Relaxed structures: F-43m BP(111)A on P63/mmc MoSe2(0001)

4 cells of BP(111)A on 4 of MoSe2(0001), with [1-10] along [11-20]; the film is strained by +3.4% and +3.4% in the plane and −0.7% along its normal. The learned potential PET-MAD placed the film on the substrate, for up to three pairs of terminations. DFT then relaxed up to 6 Å on each side of the interface, with the rest of the substrate held and the rest of the film rigid, and the same atoms of each slab alone.

The interface (36 B, 16 Mo, 36 P and 32 Se atoms), relaxed in r2SCAN+rVV10:
120
Lattice="6.6199 0 0 -3.31 5.733 0 0 0 60.48" pbc="T T F"
Se 1.66 0.955 6.576
Se 4.97 0.955 6.576
Se 0.005 3.822 6.576
Se 3.315 3.822 6.576
Mo 0.003 1.91 8.231
Mo 3.313 1.91 8.231
Mo -1.652 4.777 8.231
Mo 1.658 4.777 8.231
Se 1.657 0.954 9.88
Se 4.967 0.954 9.88
Se 0.002 3.821 9.88
Se 3.312 3.821 9.88
Se 0 1.911 13.165
Se 3.31 1.911 13.165
Se -1.655 4.777 13.165
Se 1.655 4.777 13.165
Mo 1.655 0.956 14.824
Mo 4.965 0.956 14.824
Mo 0 3.822 14.824
Mo 3.31 3.822 14.824
Se 0 1.911 16.483
Se 3.31 1.911 16.483
Se -1.655 4.777 16.483
Se 1.655 4.777 16.483
Se 1.655 0.956 19.727
Se 4.965 0.956 19.727
Se 0 3.822 19.727
Se 3.31 3.822 19.727
Mo 0 1.911 21.387
Mo 3.31 1.911 21.387
Mo -1.655 4.777 21.387
Mo 1.655 4.777 21.387
Se 1.655 0.956 23.046
Se 4.965 0.956 23.046
Se 0 3.822 23.046
Se 3.31 3.822 23.046
Se 3.301 1.884 26.272
Se -0.011 1.88 26.355
Se -1.666 4.751 26.359
Se 1.648 4.753 26.355
Mo 1.712 0.971 27.994
Mo 4.886 0.968 27.996
Mo 3.296 3.715 27.994
Mo -0.005 3.792 28.009
Se -0.011 1.864 29.601
Se -1.68 4.758 29.597
Se 1.661 4.76 29.601
Se 3.296 1.886 29.742
B -0.002 1.922 31.755
B -1.62 4.725 31.758
B 1.613 4.724 31.755
P 3.306 0.004 32.243
P 1.677 2.82 32.247
P 4.932 2.817 32.241
P 3.305 5.7 32.282
B 1.655 2.832 34.223
B 4.968 2.833 34.22
B -0.002 5.695 34.221
B 3.308 5.698 34.253
P 1.659 0.923 34.867
P 4.957 0.924 34.866
P 0 3.787 34.872
P 3.311 3.78 34.866
B 1.652 0.919 36.838
B 4.962 0.919 36.838
B -0.003 3.785 36.838
B 3.307 3.785 36.838
P -0.003 1.874 37.469
P 3.307 1.874 37.469
P -1.658 4.74 37.469
P 1.652 4.74 37.469
B -0.003 1.874 39.433
B 3.307 1.874 39.433
B -1.658 4.741 39.433
B 1.652 4.741 39.433
P 1.652 2.829 40.064
P 4.962 2.829 40.064
P -0.003 5.696 40.064
P 3.307 5.696 40.064
B 1.652 2.83 42.028
B 4.962 2.83 42.028
B -0.003 5.696 42.028
B 3.307 5.696 42.028
P 1.652 0.918 42.66
P 4.962 0.918 42.66
P -0.003 3.785 42.66
P 3.307 3.785 42.66
B 1.652 0.919 44.624
B 4.962 0.919 44.624
B -0.003 3.785 44.624
B 3.307 3.785 44.624
P -0.003 1.874 45.255
P 3.307 1.874 45.255
P -1.658 4.74 45.255
P 1.652 4.74 45.255
B -0.003 1.874 47.219
B 3.307 1.874 47.219
B -1.658 4.741 47.219
B 1.652 4.741 47.219
P 1.652 2.829 47.85
P 4.962 2.829 47.85
P -0.003 5.696 47.85
P 3.307 5.696 47.85
B 1.674 2.823 49.806
B 4.939 2.819 49.807
B -0.002 5.72 49.806
B 3.309 5.704 49.847
P -0.002 3.785 50.287
P 1.661 0.926 50.495
P 4.959 0.922 50.496
P 3.306 3.79 50.496
B -0.004 3.791 52.11
B 1.731 0.97 52.515
B 4.878 0.967 52.515
B 3.307 3.696 52.515
P -0.006 1.959 53.065
P -1.591 4.705 53.068
P 1.578 4.7 53.072
P 3.306 1.878 53.261
B -0.01 3.783 53.849

The strained slab of F-43m BP(111)A alone (36 B and 36 P atoms), relaxed in r2SCAN+rVV10:
72
Lattice="6.6199 0 0 -3.31 5.733 0 0 0 35.84" pbc="T T F"
B -0.009 1.955 7.048
B -1.587 4.688 7.047
B 1.569 4.689 7.047
P 3.301 0.02 7.142
P 1.701 2.79 7.143
P 4.899 2.789 7.144
P 3.301 5.689 7.274
B 1.656 2.816 9.197
B 4.945 2.816 9.198
B -0.01 5.7 9.197
B 3.3 5.689 9.285
P -0.009 3.777 9.84
P 1.655 0.916 9.852
P 4.945 0.916 9.852
P 3.3 3.767 9.852
B 1.645 0.911 11.819
B 4.955 0.911 11.819
B -0.01 3.777 11.819
B 3.3 3.777 11.819
P -0.01 1.866 12.45
P 3.3 1.866 12.45
P -1.665 4.733 12.45
P 1.645 4.733 12.45
B -0.01 1.866 14.414
B 3.3 1.866 14.414
B -1.665 4.733 14.414
B 1.645 4.733 14.414
P 1.645 2.822 15.046
P 4.955 2.822 15.046
P -0.01 5.688 15.046
P 3.3 5.688 15.046
B 1.645 2.822 17.01
B 4.955 2.822 17.01
B -0.01 5.688 17.01
B 3.3 5.688 17.01
P 1.645 0.911 17.641
P 4.955 0.911 17.641
P -0.01 3.777 17.641
P 3.3 3.777 17.641
B 1.645 0.911 19.605
B 4.955 0.911 19.605
B -0.01 3.777 19.605
B 3.3 3.777 19.605
P -0.01 1.866 20.236
P 3.3 1.866 20.236
P -1.665 4.733 20.236
P 1.645 4.733 20.236
B -0.01 1.866 22.2
B 3.3 1.866 22.2
B -1.665 4.733 22.2
B 1.645 4.733 22.2
P 1.645 2.822 22.831
P 4.955 2.822 22.831
P -0.01 5.688 22.831
P 3.3 5.688 22.831
B 1.667 2.815 24.788
B 4.933 2.812 24.788
B -0.008 5.712 24.788
B 3.303 5.696 24.828
P -0.008 3.778 25.269
P 1.654 0.918 25.477
P 4.952 0.915 25.477
P 3.3 3.782 25.477
B -0.01 3.783 27.091
B 1.724 0.962 27.496
B 4.871 0.959 27.497
B 3.301 3.688 27.496
P -0.012 1.951 28.046
P -1.597 4.697 28.05
P 1.572 4.692 28.053
P 3.299 1.87 28.243
B -0.017 3.775 28.831

The interface (36 B, 16 Mo, 36 P and 32 Se atoms), relaxed in r2SCAN+rVV10:
120
Lattice="6.6199 0 0 -3.31 5.733 0 0 0 61.44" pbc="T T F"
Se 1.66 0.955 6.537
Se 4.97 0.955 6.537
Se 0.005 3.822 6.537
Se 3.315 3.822 6.537
Mo 0.003 1.91 8.191
Mo 3.313 1.91 8.191
Mo -1.652 4.777 8.191
Mo 1.658 4.777 8.191
Se 1.657 0.954 9.84
Se 4.967 0.954 9.84
Se 0.002 3.821 9.84
Se 3.312 3.821 9.84
Se 0 1.911 13.125
Se 3.31 1.911 13.125
Se -1.655 4.777 13.125
Se 1.655 4.777 13.125
Mo 1.655 0.956 14.784
Mo 4.965 0.956 14.784
Mo 0 3.822 14.784
Mo 3.31 3.822 14.784
Se 0 1.911 16.444
Se 3.31 1.911 16.444
Se -1.655 4.777 16.444
Se 1.655 4.777 16.444
Se 1.655 0.956 19.688
Se 4.965 0.956 19.688
Se 0 3.822 19.688
Se 3.31 3.822 19.688
Mo 0 1.911 21.347
Mo 3.31 1.911 21.347
Mo -1.655 4.777 21.347
Mo 1.655 4.777 21.347
Se 1.655 0.956 23.007
Se 4.965 0.956 23.007
Se 0 3.822 23.007
Se 3.31 3.822 23.007
Se 1.614 2.863 26.215
Se 4.95 2.862 26.217
Se -0.027 5.708 26.216
Se 3.284 5.721 26.235
Mo 3.28 1.9 27.837
Mo -0.026 1.899 27.887
Mo -1.681 4.766 27.887
Mo 1.628 4.766 27.887
Se 3.284 0.013 29.519
Se 1.646 2.845 29.524
Se 4.916 2.842 29.518
Se 3.284 5.721 29.556
P -0.102 3.835 32.071
B -1.576 2.988 33.458
B 1.363 2.987 33.461
B -0.105 5.533 33.459
B 6.514 0.014 33.722
P 1.551 0.971 33.912
P 4.856 0.972 33.911
P 3.203 3.833 33.911
P -0.108 3.836 34.434
B 1.546 0.97 35.996
B 4.857 0.97 35.995
B 3.201 3.837 35.996
B -0.109 3.837 36.279
P 3.201 1.926 36.637
P -0.109 1.905 36.703
P -1.782 4.802 36.703
P 1.564 4.802 36.703
B -0.109 1.926 38.662
B 3.201 1.926 38.662
B -1.764 4.792 38.662
B 1.546 4.792 38.662
P 3.201 0.015 39.293
P 6.511 0.015 39.293
P 1.546 2.881 39.293
P 4.856 2.881 39.293
B 3.201 0.015 41.257
B 6.511 0.015 41.257
B 1.546 2.881 41.257
B 4.856 2.881 41.257
P 1.546 0.97 41.889
P 4.856 0.97 41.889
P -0.109 3.837 41.889
P 3.201 3.837 41.889
B 1.546 0.97 43.852
B 4.856 0.97 43.852
B -0.109 3.837 43.852
B 3.201 3.837 43.852
P -0.109 1.925 44.484
P 3.201 1.925 44.484
P -1.764 4.792 44.484
P 1.546 4.792 44.484
B -0.109 1.926 46.448
B 3.201 1.926 46.448
B -1.764 4.792 46.448
B 1.546 4.792 46.448
P 3.201 0.015 47.079
P 6.511 0.015 47.079
P 1.546 2.881 47.079
P 4.856 2.881 47.079
B 3.201 0.015 49.043
B 6.511 0.015 49.043
B 1.546 2.881 49.043
B 4.856 2.881 49.043
P 1.546 0.97 49.674
P 4.856 0.97 49.674
P -0.109 3.837 49.674
P 3.201 3.837 49.674
B 1.539 0.978 51.646
B 4.864 0.979 51.647
B -0.11 3.831 51.647
B 3.2 3.84 51.627
P -0.108 1.929 52.259
P 3.201 1.919 52.273
P -1.756 4.802 52.272
P 1.536 4.802 52.272
B 3.198 2.392 54.148
B -2.166 4.568 54.148
B 1.943 4.57 54.148
B -0.11 1.933 54.183
P 6.509 0.051 54.961
P 1.519 2.874 54.961
P 4.88 2.873 54.958

The strained slab of F-43m BP(111)A alone (36 B and 36 P atoms), relaxed in r2SCAN+rVV10:
72
Lattice="6.6199 0 0 -3.31 5.733 0 0 0 36" pbc="T T F"
P -0.121 3.839 6.52
B -1.582 2.996 7.942
B 1.336 2.996 7.942
B -0.122 5.523 7.943
B 6.498 0.016 8.229
P 1.537 0.974 8.407
P 4.838 0.975 8.407
P 3.187 3.833 8.407
P -0.123 3.838 8.918
B 1.531 0.971 10.493
B 4.842 0.972 10.493
B 3.187 3.838 10.493
B -0.123 3.838 10.768
P 3.186 1.927 11.132
P -0.124 1.909 11.198
P -1.794 4.802 11.198
P 1.547 4.803 11.197
B -0.125 1.926 13.156
B 3.185 1.926 13.156
B -1.78 4.793 13.156
B 1.53 4.793 13.156
P 3.185 0.015 13.788
P 6.495 0.015 13.788
P 1.53 2.882 13.788
P 4.84 2.882 13.788
B 3.185 0.015 15.752
B 6.495 0.015 15.752
B 1.53 2.882 15.752
B 4.84 2.882 15.752
P 1.53 0.971 16.383
P 4.84 0.971 16.383
P -0.125 3.837 16.383
P 3.185 3.837 16.383
B 1.53 0.971 18.347
B 4.84 0.971 18.347
B -0.125 3.837 18.347
B 3.185 3.837 18.347
P -0.125 1.926 18.978
P 3.185 1.926 18.978
P -1.78 4.793 18.978
P 1.53 4.793 18.978
B -0.125 1.926 20.942
B 3.185 1.926 20.942
B -1.78 4.793 20.942
B 1.53 4.793 20.942
P 3.185 0.015 21.573
P 6.495 0.015 21.573
P 1.53 2.882 21.573
P 4.84 2.882 21.573
B 3.185 0.015 23.537
B 6.495 0.015 23.537
B 1.53 2.882 23.537
B 4.84 2.882 23.537
P 1.53 0.971 24.169
P 4.84 0.971 24.169
P -0.125 3.837 24.169
P 3.185 3.837 24.169
B 1.523 0.979 26.141
B 4.848 0.979 26.141
B -0.126 3.832 26.141
B 3.184 3.841 26.121
P -0.124 1.929 26.754
P 3.185 1.919 26.768
P -1.772 4.802 26.767
P 1.52 4.803 26.766
B 3.182 2.392 28.643
B -2.182 4.569 28.642
B 1.927 4.571 28.642
B -0.126 1.934 28.678
P 6.494 0.052 29.455
P 1.504 2.875 29.455
P 4.864 2.874 29.452
